Relaxed point defects in Cs2GaAlSe4 (C2/c)

Each is one defect in a periodic cell, named by the atoms that it adds and removes. Nearby atoms may have rearranged, and its site needn't be the most stable one. Unless it was free, the lattice is the bulk crystal's, which may come from another functional.

Cs in place of one Se atom (Al8Cs17Ga8Se31, charge +1), loosely relaxed in r2SCAN:
64
Lattice="0 -11.1188 0 -11.1202 0 -0.0118 2.7818 0 -16.708" pbc="T T T"
Cs 1.71 -8.553 -15.561
Se -3.744 -9.119 -15.37
Se -0.915 -6.201 -15.372
Se 2.033 -3.687 -15.31
Cs -3.616 -3.438 -15.06
Cs -0.691 -0.84 -15.116
Cs -6.253 -6.324 -15.013
Se -6.785 -0.578 -14.859
Ga -2.34 -7.662 -14.003
Al 0.622 -5.01 -13.884
Al -4.983 -10.457 -13.746
Ga -8.075 -2.375 -13.49
Se -0.817 -9.009 -12.789
Se -3.466 -6.143 -12.554
Se -0.752 -3.598 -12.586
Se -3.496 -0.788 -12.554
Cs -9.042 -10.305 -12.471
Se -9.031 -6.42 -12.544
Se -6.219 -3.57 -12.528
Se -6.148 -8.958 -12.314
Ga 1.082 -2.389 -11.607
Al -2.008 -10.472 -11.346
Al -7.575 -4.981 -11.216
Ga -4.615 -7.633 -11.089
Se -0.259 -0.642 -10.208
Cs -0.71 -6.342 -10.096
Cs -3.321 -3.421 -10.045
Cs -6.251 -0.826 -9.98
Se -8.982 -3.656 -9.781
Se -3.227 -9.106 -9.723
Se -6.018 -6.143 -9.722
Cs -8.599 -8.46 -9.474
Se -4.861 -2.083 -6.956
Se -7.645 -10.475 -6.871
Se 0.603 -7.656 -6.87
Se -2.085 -4.89 -6.895
Cs 0.677 -2.124 -6.724
Cs -2.047 -10.446 -6.603
Cs -4.799 -7.661 -6.614
Cs -7.588 -4.816 -6.593
Ga -9.07 -9.03 -5.453
Ga -3.488 -3.464 -5.477
Al -6.226 -0.739 -5.473
Al -0.707 -6.245 -5.432
Se 0.695 -10.541 -4.177
Se -4.877 -10.392 -4.188
Se -7.582 -7.621 -4.226
Se -4.862 -4.943 -4.182
Se 0.684 -4.788 -4.181
Se -7.723 -2.072 -4.195
Se -2.03 -2.083 -4.174
Se -2.169 -7.611 -4.143
Ga -0.672 -9.028 -2.928
Al -9.044 -6.248 -2.942
Ga -6.254 -3.462 -2.909
Al -3.523 -0.738 -2.904
Cs -7.703 -10.445 -1.765
Cs -4.947 -7.672 -1.754
Cs -2.152 -4.83 -1.763
Cs -10.426 -2.124 -1.646
Se -2.101 -10.469 -1.514
Se -10.361 -7.649 -1.503
Se -7.657 -4.888 -1.492
Se -4.892 -2.079 -1.423

Cs in place of one Se atom (Al8Cs17Ga8Se31, charge +3), relaxed in r2SCAN:
64
Lattice="0 -11.1188 0 -11.1202 0 -0.0118 2.7818 0 -16.708" pbc="T T T"
Cs 1.885 -8.736 -15.352
Se -3.497 -9.078 -15.296
Se -6.334 -0.632 -15.276
Cs -0.934 -0.566 -15.261
Se -0.72 -6.198 -15.207
Cs -3.391 -3.578 -15.167
Se 1.9 -3.293 -15.236
Cs -6.114 -6.453 -15.107
Ga -7.2 -2.591 -14.339
Al -4.802 -10.449 -13.802
Ga -2.106 -7.707 -13.825
Al 0.705 -4.889 -13.78
Se -9.03 -6.323 -12.551
Cs 2.069 -0.304 -12.572
Se -6.35 -9.132 -12.545
Se -0.597 -9.126 -12.545
Se -3.48 -6.238 -12.542
Se -6.119 -3.505 -12.536
Se -0.805 -3.47 -12.544
Se -3.466 -0.832 -12.543
Al -2.138 -10.447 -11.283
Ga -4.846 -7.717 -11.254
Al -7.641 -4.906 -11.298
Ga 0.281 -2.578 -10.731
Cs -0.827 -6.45 -9.991
Se -6.226 -6.213 -9.861
Cs -3.547 -3.574 -9.917
Se -3.447 -9.087 -9.784
Se -8.831 -3.314 -9.835
Cs -6.026 -0.578 -9.846
Se -0.594 -0.614 -9.807
Cs -8.847 -8.756 -9.741
Se -4.87 -2.089 -6.952
Se -7.641 -10.438 -6.902
Se 0.67 -7.62 -6.943
Se -2.052 -4.856 -6.927
Cs -4.854 -7.648 -6.602
Cs -7.63 -4.841 -6.57
Cs -2.076 -10.406 -6.549
Cs 0.701 -2.081 -6.546
Ga -9.051 -8.99 -5.477
Al -0.676 -6.245 -5.479
Ga -3.478 -3.459 -5.478
Al -6.224 -0.71 -5.484
Se -10.415 -10.472 -4.191
Se -4.868 -10.384 -4.181
Se -7.59 -7.607 -4.188
Se -2.14 -7.593 -4.178
Se -4.851 -4.932 -4.183
Se 0.692 -4.814 -4.175
Se -7.692 -2.056 -4.191
Se -2.037 -2.07 -4.17
Ga -0.673 -8.989 -2.908
Al -9.051 -6.25 -2.893
Ga -6.241 -3.46 -2.906
Al -3.505 -0.715 -2.887
Cs -7.648 -10.408 -1.808
Cs -4.875 -7.639 -1.768
Cs -2.095 -4.835 -1.781
Cs -10.428 -2.079 -1.819
Se -2.084 -10.436 -1.481
Se -7.667 -4.857 -1.457
Se -10.401 -7.62 -1.432
Se -4.858 -2.093 -1.421

Cs in place of one Se atom (Al8Cs17Ga8Se31, charge -1), loosely relaxed in r2SCAN:
64
Lattice="0 -11.1188 0 -11.1202 0 -0.0118 2.7818 0 -16.708" pbc="T T T"
Se 2.047 -3.688 -15.453
Se -6.153 -0.561 -15.456
Se -3.411 -9.089 -15.436
Se -0.492 -6.567 -15.421
Cs 2.199 -9.156 -15.089
Cs -6.284 -6.225 -15.018
Cs -3.747 -3.346 -15.015
Cs -0.655 -0.881 -14.985
Al -4.823 -10.419 -14.01
Ga -2.027 -7.762 -13.988
Al 0.749 -5.041 -14.003
Ga -8.282 -1.785 -13.828
Se -0.883 -3.859 -12.763
Se -3.4 -6.258 -12.705
Se -6.254 -9.088 -12.56
Se -8.916 -6.34 -12.574
Se -3.456 -0.685 -12.615
Se -0.643 -9.134 -12.536
Se -6.503 -3.134 -12.465
Ga 0.841 -2.523 -11.559
Ga -4.751 -7.651 -11.336
Cs -9.109 -10.736 -11.233
Al -2.108 -10.466 -11.178
Al -7.655 -4.751 -11.23
Cs -3.364 -3.461 -10.264
Cs -0.815 -6.366 -10.185
Se -5.874 -5.974 -9.957
Cs -5.78 -0.601 -9.917
Se -3.442 -8.981 -9.768
Se -0.925 -0.803 -9.758
Se -9.193 -4.022 -9.562
Cs -8.485 -7.81 -9.345
Se -4.895 -2.114 -6.959
Se -7.684 -10.441 -6.946
Se 0.485 -7.717 -6.861
Se -2.135 -4.898 -6.904
Cs 0.639 -2.139 -6.772
Cs -2.111 -10.443 -6.653
Cs -4.816 -7.631 -6.672
Cs -7.565 -4.797 -6.589
Ga -9.132 -9.048 -5.476
Ga -3.502 -3.461 -5.475
Al -6.258 -0.723 -5.527
Al -0.762 -6.253 -5.437
Se -7.641 -7.628 -4.255
Se 0.66 -10.542 -4.165
Se -4.888 -10.398 -4.236
Se -4.876 -4.924 -4.166
Se 0.665 -4.824 -4.194
Se -2.057 -2.07 -4.177
Se -7.739 -2.048 -4.224
Se -2.201 -7.625 -4.137
Ga -0.712 -9.035 -2.885
Al -9.094 -6.283 -2.911
Ga -6.279 -3.434 -2.906
Al -3.532 -0.715 -2.89
Cs -7.653 -10.391 -1.784
Cs -4.919 -7.664 -1.734
Cs -2.152 -4.856 -1.719
Cs -10.422 -2.101 -1.637
Se -2.142 -10.446 -1.472
Se -7.674 -4.897 -1.516
Se -10.426 -7.655 -1.449
Se -4.914 -2.057 -1.434

Cs in place of one Se atom (Al8Cs17Ga8Se31, charge +2, atomic moments summing to 0.5 μB), relaxed in r2SCAN:
64
Lattice="0 -11.1188 0 -11.1202 0 -0.0118 2.7818 0 -16.708" pbc="T T T"
Se -3.466 -9.06 -15.287
Cs 1.942 -8.775 -15.284
Se 1.796 -3.251 -15.259
Se -6.342 -0.55 -15.307
Se -0.719 -6.217 -15.202
Cs -0.927 -0.57 -15.241
Cs -6.094 -6.461 -15.086
Cs -3.383 -3.572 -15.118
Ga -6.942 -2.9 -14.743
Al -4.832 -10.452 -13.852
Ga -2.07 -7.718 -13.809
Al 0.713 -4.845 -13.821
Cs -8.873 -0.644 -12.693
Se -9.024 -6.274 -12.563
Se -0.566 -9.151 -12.522
Se -6.345 -9.127 -12.538
Se -3.478 -6.261 -12.526
Se -0.805 -3.461 -12.516
Se -3.472 -0.799 -12.548
Se -6.275 -3.299 -12.439
Al -2.132 -10.447 -11.271
Al -7.637 -4.855 -11.293
Ga -4.874 -7.71 -11.23
Ga 0.234 -2.588 -10.664
Cs -0.808 -6.421 -10.014
Cs -3.623 -3.606 -9.982
Se -3.434 -9.068 -9.771
Cs -8.91 -8.814 -9.832
Se -6.282 -6.241 -9.831
Cs -6.003 -0.551 -9.836
Se -0.634 -0.612 -9.754
Se -8.916 -3.384 -9.736
Se 0.68 -7.611 -6.95
Se -7.639 -10.421 -6.901
Se -2.052 -4.841 -6.932
Se -4.867 -2.078 -6.949
Cs -4.866 -7.635 -6.613
Cs -7.628 -4.847 -6.564
Cs -2.08 -10.395 -6.542
Cs 0.695 -2.066 -6.53
Ga -9.051 -8.981 -5.476
Al -0.673 -6.235 -5.488
Ga -3.473 -3.446 -5.477
Al -6.226 -0.699 -5.485
Se -10.413 -10.458 -4.178
Se -4.871 -10.372 -4.18
Se -7.593 -7.604 -4.178
Se -2.141 -7.58 -4.188
Se -4.845 -4.922 -4.185
Se 0.689 -4.807 -4.172
Se -2.036 -2.058 -4.159
Se -7.693 -2.043 -4.189
Ga -0.678 -8.973 -2.902
Al -9.053 -6.241 -2.886
Ga -6.238 -3.45 -2.907
Al -3.509 -0.702 -2.88
Cs -7.649 -10.397 -1.771
Cs -10.421 -2.072 -1.771
Cs -4.866 -7.628 -1.746
Cs -2.098 -4.836 -1.745
Se -2.096 -10.41 -1.481
Se -7.649 -4.859 -1.467
Se -10.415 -7.602 -1.428
Se -4.866 -2.079 -1.422

Ga in place of one Se atom (Al8Cs16Ga9Se31, charge +1), relaxed in r2SCAN:
64
Lattice="0 -11.1188 0 -11.1202 0 -0.0118 2.7818 0 -16.708" pbc="T T T"
Se -6.02 -0.697 -15.379
Se -3.401 -9.024 -15.335
Se -0.614 -6.267 -15.202
Cs -3.366 -3.59 -15.151
Cs -6.196 -6.381 -15.076
Cs -0.855 -0.626 -15.057
Cs 2.065 -9.084 -15.033
Se 1.891 -3.091 -14.866
Al -4.755 -10.384 -13.888
Ga -2.033 -7.713 -13.8
Ga -7.104 -2.062 -13.767
Al 0.645 -4.817 -13.711
Se -5.872 -3.747 -12.683
Se -6.345 -9.134 -12.608
Se -0.607 -9.147 -12.467
Se -3.472 -6.288 -12.537
Se 2.085 -6.278 -12.528
Ga -8.981 -1.423 -12.479
Se -3.478 -0.734 -12.534
Se -1.052 -3.687 -12.437
Al -7.565 -4.833 -11.377
Ga -4.912 -7.71 -11.268
Ga 0.134 -1.976 -11.336
Al -2.203 -10.379 -11.183
Se -8.808 -3.082 -10.245
Cs -9.021 -9.078 -10.037
Cs -0.74 -6.35 -10.024
Cs -6.073 -0.612 -10.012
Se -6.323 -6.269 -9.864
Cs -3.579 -3.584 -9.94
Se -3.541 -9.018 -9.732
Se -0.956 -0.693 -9.672
Se 0.689 -7.608 -6.976
Se -4.875 -2.058 -6.954
Se -7.64 -10.42 -6.921
Se -2.059 -4.848 -6.906
Cs -7.657 -4.804 -6.706
Cs 0.697 -2.08 -6.7
Cs -2.094 -10.362 -6.556
Cs -4.9 -7.616 -6.635
Ga -9.055 -8.983 -5.496
Al -0.663 -6.242 -5.487
Ga -3.479 -3.425 -5.473
Al -6.236 -0.692 -5.492
Se -10.416 -10.469 -4.192
Se -4.868 -10.366 -4.184
Se -7.601 -7.586 -4.2
Se -2.134 -7.571 -4.171
Se -4.853 -4.908 -4.185
Se 0.693 -4.792 -4.18
Se -7.718 -2.039 -4.202
Se -2.014 -2.047 -4.168
Ga -0.673 -8.982 -2.892
Al -9.069 -6.247 -2.889
Ga -6.243 -3.425 -2.913
Al -3.494 -0.695 -2.882
Cs -7.634 -10.365 -1.799
Cs -4.827 -7.614 -1.732
Cs -2.067 -4.804 -1.652
Cs -10.428 -2.076 -1.675
Se -2.086 -10.417 -1.465
Se -7.664 -4.851 -1.483
Se -10.425 -7.612 -1.405
Se -4.857 -2.059 -1.422

Ga in place of one Se atom (Al8Cs16Ga9Se31, charge +3), relaxed in r2SCAN:
64
Lattice="0 -11.1188 0 -11.1202 0 -0.0118 2.7818 0 -16.708" pbc="T T T"
Se -3.451 -9.105 -15.314
Se -0.628 -6.252 -15.266
Se 1.897 -3.285 -15.26
Se -6.307 -0.597 -15.285
Cs -0.859 -0.627 -15.333
Cs 2.067 -8.986 -15.24
Cs -3.441 -3.543 -15.208
Cs -6.166 -6.356 -15.129
Ga -7.369 -2.371 -14.185
Ga -2.107 -7.649 -13.95
Al -4.822 -10.421 -13.8
Al 0.733 -4.883 -13.816
Se -6.35 -9.09 -12.555
Se -9.02 -6.308 -12.555
Se -0.808 -3.489 -12.569
Se -0.604 -9.117 -12.466
Se -3.393 -6.249 -12.53
Se -6.157 -3.458 -12.543
Se -3.461 -0.804 -12.544
Ga 0.954 -0.014 -12.171
Ga -4.844 -7.706 -11.272
Al -7.616 -4.894 -11.303
Al -2.225 -10.416 -11.233
Ga 0.466 -2.539 -10.912
Cs -6.224 -0.649 -9.952
Cs -0.775 -6.381 -9.916
Se -6.165 -6.169 -9.869
Cs -3.52 -3.528 -9.905
Se -0.495 -0.561 -9.893
Se -8.85 -3.406 -9.773
Se -3.482 -9.069 -9.743
Cs -8.732 -8.708 -9.726
Se -4.865 -2.065 -6.986
Se -7.635 -10.442 -6.903
Se 0.683 -7.626 -6.941
Se -2.043 -4.848 -6.923
Cs -4.864 -7.648 -6.577
Cs -2.064 -10.405 -6.535
Cs -7.615 -4.857 -6.541
Cs 0.707 -2.084 -6.526
Ga -9.043 -9.003 -5.474
Al -0.664 -6.246 -5.48
Ga -3.484 -3.439 -5.499
Al -6.214 -0.71 -5.498
Se -10.412 -10.475 -4.183
Se -4.858 -10.385 -4.193
Se -7.588 -7.621 -4.178
Se -2.131 -7.596 -4.191
Se -4.838 -4.929 -4.204
Se -10.414 -4.82 -4.186
Se -7.684 -2.056 -4.206
Se -2.03 -2.066 -4.187
Ga -0.67 -8.986 -2.9
Al -9.054 -6.269 -2.884
Ga -6.234 -3.464 -2.924
Al -3.495 -0.714 -2.898
Cs -7.64 -10.413 -1.824
Cs -4.845 -7.645 -1.797
Cs -2.079 -4.845 -1.807
Cs -10.408 -2.088 -1.821
Se -2.085 -10.431 -1.49
Se -7.648 -4.87 -1.478
Se -10.415 -7.622 -1.412
Se -4.855 -2.094 -1.439

Ga in place of one Se atom (Al8Cs16Ga9Se31, charge -1), loosely relaxed in r2SCAN:
64
Lattice="0 -11.1188 0 -11.1202 0 -0.0118 2.7818 0 -16.708" pbc="T T T"
Se 2.235 -3.658 -15.416
Se -5.961 -0.887 -15.359
Se -3.517 -8.983 -15.306
Se -0.776 -6.147 -15.158
Cs 1.885 -8.725 -15.133
Cs -0.876 -0.539 -15.124
Cs -6.245 -6.274 -14.97
Cs -3.401 -3.53 -14.884
Al -4.829 -10.491 -13.916
Al 0.794 -4.752 -13.851
Ga -7.611 -2.142 -13.778
Ga -2.152 -7.656 -13.749
Ga 1.945 -0.381 -12.956
Se -6.412 -9.219 -12.623
Se -0.48 -3.179 -12.611
Se -0.67 -9.062 -12.484
Se -3.602 -6.25 -12.46
Se 2.044 -6.284 -12.493
Se -3.456 -0.731 -12.516
Se -6.105 -3.648 -12.441
Al -2.108 -10.44 -11.153
Ga -4.976 -7.807 -11.222
Al -7.655 -4.905 -11.169
Ga 1.085 -1.836 -11.104
Cs -0.679 -6.171 -10.174
Cs -9.122 -9.073 -10.065
Cs -3.321 -3.386 -10.124
Cs -6.323 -0.847 -10.135
Se -6.379 -6.439 -9.763
Se -3.553 -9.108 -9.735
Se -0.77 -0.667 -9.672
Se -8.982 -3.602 -9.623
Se 0.673 -7.631 -6.967
Se -4.87 -2.078 -6.982
Se -7.635 -10.443 -6.917
Se -2.075 -4.877 -6.908
Cs -4.876 -7.667 -6.669
Cs 0.675 -2.11 -6.667
Cs -2.09 -10.397 -6.615
Cs -7.599 -4.889 -6.607
Ga -9.057 -9.011 -5.502
Al -0.668 -6.263 -5.489
Ga -3.488 -3.443 -5.491
Al -6.23 -0.72 -5.504
Se -10.417 -10.503 -4.203
Se -4.876 -10.388 -4.186
Se -7.588 -7.635 -4.19
Se -2.149 -7.605 -4.193
Se -4.845 -4.938 -4.191
Se -10.421 -4.819 -4.192
Se -7.707 -2.061 -4.204
Se -2.024 -2.068 -4.175
Ga -0.663 -8.998 -2.921
Al -9.049 -6.269 -2.895
Ga -6.239 -3.457 -2.913
Al -3.509 -0.723 -2.889
Cs -7.649 -10.412 -1.71
Cs -4.87 -7.618 -1.681
Cs -2.11 -4.846 -1.697
Cs -10.384 -2.093 -1.651
Se -2.093 -10.421 -1.509
Se -7.635 -4.887 -1.481
Se -10.401 -7.64 -1.435
Se -4.862 -2.093 -1.42

Ga in place of one Se atom (Al8Cs16Ga9Se31, charge +2, atomic moments summing to 0.6 μB), relaxed in r2SCAN:
64
Lattice="0 -11.1188 0 -11.1202 0 -0.0118 2.7818 0 -16.708" pbc="T T T"
Se -6.081 -0.652 -15.378
Se -3.441 -9.011 -15.325
Se -0.634 -6.247 -15.225
Cs -3.371 -3.584 -15.198
Cs 2.047 -9.027 -15.105
Cs -6.127 -6.423 -15.113
Cs -0.908 -0.551 -15.131
Se 1.856 -3.063 -14.875
Ga -7.129 -2.213 -13.976
Al -4.764 -10.38 -13.847
Ga -2.041 -7.702 -13.809
Al 0.648 -4.869 -13.719
Se -5.922 -3.701 -12.655
Se -6.358 -9.127 -12.586
Se -0.593 -9.134 -12.499
Se -9.03 -6.301 -12.549
Se -3.475 -6.249 -12.549
Se -1.02 -3.667 -12.457
Ga -9.008 -1.394 -12.52
Se -3.477 -0.759 -12.534
Al -7.584 -4.874 -11.37
Ga -4.903 -7.698 -11.269
Al -2.184 -10.375 -11.234
Ga 0.182 -2.186 -11.117
Se -8.807 -3.078 -10.204
Cs -8.993 -9.013 -9.976
Cs -0.815 -6.415 -9.985
Se -6.297 -6.235 -9.851
Cs -3.571 -3.571 -9.896
Cs -6.039 -0.549 -9.943
Se -3.506 -9.011 -9.752
Se -0.852 -0.633 -9.699
Se 0.691 -7.609 -6.964
Se -7.641 -10.419 -6.899
Se -2.059 -4.848 -6.894
Se -4.879 -2.063 -6.943
Cs -4.887 -7.629 -6.61
Cs -7.642 -4.812 -6.623
Cs 0.696 -2.074 -6.608
Cs -2.096 -10.365 -6.533
Ga -9.053 -8.978 -5.482
Al -0.663 -6.249 -5.48
Ga -3.484 -3.431 -5.464
Al -6.232 -0.688 -5.479
Se -10.413 -10.464 -4.185
Se -4.868 -10.359 -4.181
Se -7.591 -7.597 -4.182
Se -2.143 -7.581 -4.18
Se -4.852 -4.921 -4.179
Se 0.692 -4.797 -4.178
Se -2.02 -2.05 -4.167
Se -7.71 -2.035 -4.194
Ga -0.675 -8.977 -2.897
Al -9.068 -6.252 -2.892
Ga -6.237 -3.427 -2.916
Al -3.497 -0.693 -2.89
Cs -7.628 -10.363 -1.821
Cs -4.839 -7.629 -1.753
Cs -10.427 -2.072 -1.759
Cs -2.076 -4.815 -1.728
Se -2.085 -10.419 -1.481
Se -7.664 -4.848 -1.491
Se -10.425 -7.609 -1.41
Se -4.853 -2.061 -1.426

Ga in place of one Se atom (Al8Cs16Ga9Se31, charge -2, atomic moments summing to 0.4 μB), relaxed in r2SCAN:
64
Lattice="0 -11.1188 0 -11.1202 0 -0.0118 2.7818 0 -16.708" pbc="T T T"
Se -3.443 -9.023 -15.351
Se 2.091 -3.594 -15.388
Se -6.085 -0.726 -15.351
Se -0.694 -6.291 -15.259
Cs 2.057 -8.914 -15.031
Cs -6.274 -6.218 -14.94
Cs -3.502 -3.445 -14.916
Cs -0.652 -0.759 -14.926
Al -4.814 -10.422 -13.931
Al 0.717 -4.835 -13.879
Ga -2.109 -7.681 -13.795
Ga -7.817 -1.958 -13.705
Se -6.268 -9.064 -12.591
Se -3.517 -6.173 -12.553
Se -0.741 -3.532 -12.558
Se -0.645 -9.097 -12.51
Se 2.089 -6.286 -12.538
Se -6.193 -3.563 -12.518
Se -3.468 -0.695 -12.536
Ga 2.011 -0.198 -12.549
Ga -4.845 -7.681 -11.256
Ga 0.873 -1.982 -11.313
Al -2.103 -10.434 -11.153
Al -7.665 -4.851 -11.197
Cs -0.701 -6.234 -10.176
Cs -6.342 -0.767 -10.2
Cs -9.001 -8.906 -10.051
Cs -3.446 -3.436 -10.149
Se -6.262 -6.304 -9.797
Se -3.475 -9.012 -9.737
Se -9.052 -3.637 -9.665
Se -0.869 -0.738 -9.691
Se 0.665 -7.631 -6.955
Se -4.884 -2.072 -6.98
Se -7.633 -10.43 -6.914
Se -2.089 -4.88 -6.909
Cs 0.669 -2.101 -6.766
Cs -2.1 -10.402 -6.665
Cs -4.877 -7.66 -6.713
Cs -7.617 -4.87 -6.673
Ga -9.061 -9.009 -5.497
Al -0.68 -6.26 -5.488
Ga -3.499 -3.44 -5.495
Al -6.238 -0.715 -5.502
Se -10.419 -10.502 -4.197
Se -4.879 -10.39 -4.184
Se -7.596 -7.627 -4.189
Se -2.15 -7.61 -4.185
Se -4.858 -4.931 -4.189
Se 0.685 -4.814 -4.179
Se -7.713 -2.057 -4.2
Se -2.035 -2.071 -4.172
Ga -0.676 -9.013 -2.904
Al -9.062 -6.266 -2.892
Ga -6.239 -3.444 -2.903
Al -3.507 -0.719 -2.876
Cs -7.647 -10.399 -1.695
Cs -4.855 -7.647 -1.662
Cs -2.119 -4.858 -1.68
Cs -10.403 -2.092 -1.597
Se -2.1 -10.43 -1.481
Se -7.645 -4.882 -1.485
Se -10.416 -7.636 -1.435
Se -4.869 -2.077 -1.409

Ga in place of one Cs atom (Al8Cs15Ga9Se32, charge +2), relaxed in r2SCAN:
64
Lattice="0 -11.1188 0 -11.1202 0 -0.0118 2.7818 0 -16.708" pbc="T T T"
Se -3.45 -9.075 -15.432
Se 2.066 -3.475 -15.424
Se -0.69 -6.244 -15.303
Se -6.259 -0.683 -15.31
Cs 2.19 -8.909 -15.199
Cs -3.644 -3.622 -15.225
Cs -0.677 -0.71 -15.102
Al -4.802 -10.405 -13.997
Ga -2.097 -7.725 -13.99
Al 0.73 -4.813 -13.98
Ga -7.712 -2.118 -13.987
Ga -6.24 -6.266 -12.67
Se -6.23 -8.897 -12.613
Se -3.623 -6.264 -12.602
Se -8.892 -6.237 -12.605
Se -6.258 -3.63 -12.592
Se -0.713 -3.588 -12.552
Se -8.958 -0.666 -12.554
Se -0.677 -8.974 -12.528
Se -3.571 -0.69 -12.537
Al -2.071 -10.451 -11.287
Ga 0.68 -2.087 -11.303
Ga -4.602 -7.904 -11.102
Al -7.849 -4.663 -11.104
Cs -9.11 -9.122 -10.009
Se -6.271 -6.257 -10.021
Cs -0.7 -6.25 -9.979
Cs -3.378 -3.387 -10.014
Cs -6.277 -0.706 -9.981
Se -0.698 -0.695 -9.867
Se -9.12 -3.387 -9.667
Se -3.347 -9.159 -9.631
Se -7.613 -10.415 -6.956
Se 0.687 -7.639 -7.019
Se -2.086 -4.862 -6.951
Se -4.852 -2.056 -7.013
Cs -4.879 -7.656 -6.581
Cs -7.625 -4.834 -6.587
Cs 0.656 -2.073 -6.551
Cs -2.062 -10.436 -6.519
Ga -9.049 -9.001 -5.524
Al -0.674 -6.269 -5.541
Ga -3.49 -3.434 -5.502
Al -6.214 -0.698 -5.525
Se -2.142 -7.622 -4.254
Se 0.696 -4.82 -4.259
Se -7.697 -2.048 -4.259
Se -10.41 -10.473 -4.221
Se -4.858 -10.375 -4.212
Se -7.595 -7.614 -4.235
Se -4.855 -4.914 -4.224
Se -2.044 -2.075 -4.163
Ga -0.657 -8.969 -2.92
Al -9.07 -6.261 -2.94
Ga -6.25 -3.442 -2.936
Al -3.516 -0.708 -2.878
Cs -7.687 -10.381 -1.831
Cs -4.87 -7.622 -1.824
Cs -2.074 -4.881 -1.819
Cs -10.373 -2.119 -1.826
Se -2.08 -10.416 -1.506
Se -10.406 -7.607 -1.459
Se -7.663 -4.872 -1.55
Se -4.88 -2.079 -1.419

Ga in place of one Cs atom (Al8Cs15Ga9Se32, charge +1, atomic moments summing to 0.6 μB), relaxed in r2SCAN:
64
Lattice="0 -11.1188 0 -11.1202 0 -0.0118 2.7818 0 -16.708" pbc="T T T"
Se -3.448 -9.07 -15.381
Se 2.072 -3.473 -15.364
Se -0.685 -6.249 -15.266
Se -6.244 -0.683 -15.27
Cs 2.175 -8.929 -15.16
Cs -3.607 -3.593 -15.191
Cs -0.682 -0.707 -15.052
Al -4.811 -10.389 -13.924
Ga -2.112 -7.701 -13.909
Al 0.739 -4.831 -13.914
Ga -7.681 -2.128 -13.913
Ga -6.238 -6.269 -13.557
Se -6.271 -8.896 -12.631
Se -8.888 -6.269 -12.612
Se -3.625 -6.217 -12.621
Se -6.215 -3.64 -12.603
Se -0.66 -9.005 -12.52
Se -0.714 -3.553 -12.536
Se -8.979 -0.652 -12.545
Se -3.533 -0.704 -12.527
Al -2.103 -10.411 -11.251
Ga 0.715 -2.105 -11.261
Ga -4.805 -7.701 -11.097
Al -7.688 -4.821 -11.111
Cs -9.052 -9.068 -10.032
Cs -0.707 -6.258 -10.023
Cs -3.414 -3.425 -10.029
Cs -6.269 -0.701 -10.026
Se -6.262 -6.249 -9.761
Se -0.698 -0.681 -9.844
Se -3.438 -9.062 -9.707
Se -9.038 -3.462 -9.725
Se 0.682 -7.641 -7.01
Se -4.86 -2.061 -7.003
Se -7.626 -10.426 -6.949
Se -2.082 -4.862 -6.943
Cs -2.075 -10.428 -6.583
Cs -4.885 -7.657 -6.6
Cs -7.627 -4.84 -6.59
Cs 0.665 -2.088 -6.61
Ga -9.057 -9.01 -5.522
Al -0.678 -6.273 -5.535
Ga -3.489 -3.438 -5.501
Al -6.224 -0.702 -5.525
Se 0.698 -10.491 -4.215
Se -4.872 -10.387 -4.199
Se -7.6 -7.627 -4.224
Se -2.142 -7.615 -4.232
Se -4.847 -4.921 -4.211
Se 0.681 -4.828 -4.233
Se -2.036 -2.068 -4.179
Se -7.693 -2.039 -4.229
Ga -0.659 -8.983 -2.919
Al -9.069 -6.269 -2.928
Ga -6.246 -3.45 -2.925
Al -3.51 -0.714 -2.883
Cs -7.69 -10.386 -1.791
Cs -4.87 -7.627 -1.778
Cs -2.075 -4.881 -1.785
Cs -10.381 -2.118 -1.784
Se -2.083 -10.424 -1.504
Se -10.414 -7.613 -1.451
Se -7.66 -4.881 -1.534
Se -4.875 -2.077 -1.422

Al in place of one Se atom (Al9Cs16Ga8Se31, charge +1), relaxed in r2SCAN:
64
Lattice="0 -11.1188 0 -11.1202 0 -0.0118 2.7818 0 -16.708" pbc="T T T"
Se 2.237 -3.593 -15.535
Cs -1.016 -0.534 -15.465
Se -3.44 -9.041 -15.289
Se -6.226 -0.619 -15.333
Se -0.557 -6.32 -15.206
Cs 2.175 -9.02 -15.133
Cs -3.454 -3.523 -14.99
Cs -6.228 -6.181 -14.933
Ga -7.909 -1.877 -14.053
Al 0.847 -4.724 -13.953
Ga -1.906 -7.835 -13.863
Al -4.847 -10.424 -13.847
Se -0.366 -2.958 -12.798
Al 1.215 -0.965 -12.716
Se -6.306 -9.045 -12.565
Se -3.508 -0.785 -12.557
Se -0.332 -9.651 -12.517
Se -3.22 -6.342 -12.52
Se 2.015 -6.197 -12.501
Se -6.501 -3.19 -12.497
Ga -4.785 -7.697 -11.259
Al -7.749 -4.739 -11.209
Al -2.103 -10.621 -11.135
Ga 0.834 -1.847 -10.527
Cs -3.577 -3.561 -10.13
Cs -8.895 -8.866 -9.961
Cs -0.67 -6.225 -9.986
Cs -6.202 -0.606 -9.988
Se -6.203 -6.172 -9.92
Se -3.372 -9.057 -9.796
Se -9.105 -3.643 -9.486
Se -1.12 -0.939 -9.452
Se 0.688 -7.62 -6.962
Se -4.872 -2.066 -6.992
Se -7.645 -10.423 -6.923
Se -2.072 -4.861 -6.926
Cs -4.867 -7.646 -6.684
Cs -7.593 -4.873 -6.569
Cs -2.091 -10.353 -6.515
Cs 0.655 -2.098 -6.515
Ga -9.046 -8.987 -5.493
Al -0.669 -6.244 -5.498
Ga -3.495 -3.439 -5.51
Al -6.23 -0.709 -5.518
Se -10.409 -10.452 -4.18
Se -4.894 -10.374 -4.189
Se -7.588 -7.62 -4.173
Se -2.137 -7.581 -4.186
Se -4.852 -4.939 -4.218
Se -10.42 -4.827 -4.182
Se -7.706 -2.05 -4.222
Se -2.049 -2.068 -4.174
Ga -0.666 -8.963 -2.896
Al -9.055 -6.267 -2.87
Ga -6.264 -3.477 -2.949
Al -3.522 -0.711 -2.905
Cs -7.655 -10.385 -1.771
Cs -2.111 -4.847 -1.774
Cs -10.381 -2.078 -1.78
Cs -4.857 -7.616 -1.741
Se -2.095 -10.415 -1.512
Se -7.64 -4.874 -1.472
Se -4.893 -2.117 -1.474
Se -10.41 -7.615 -1.394
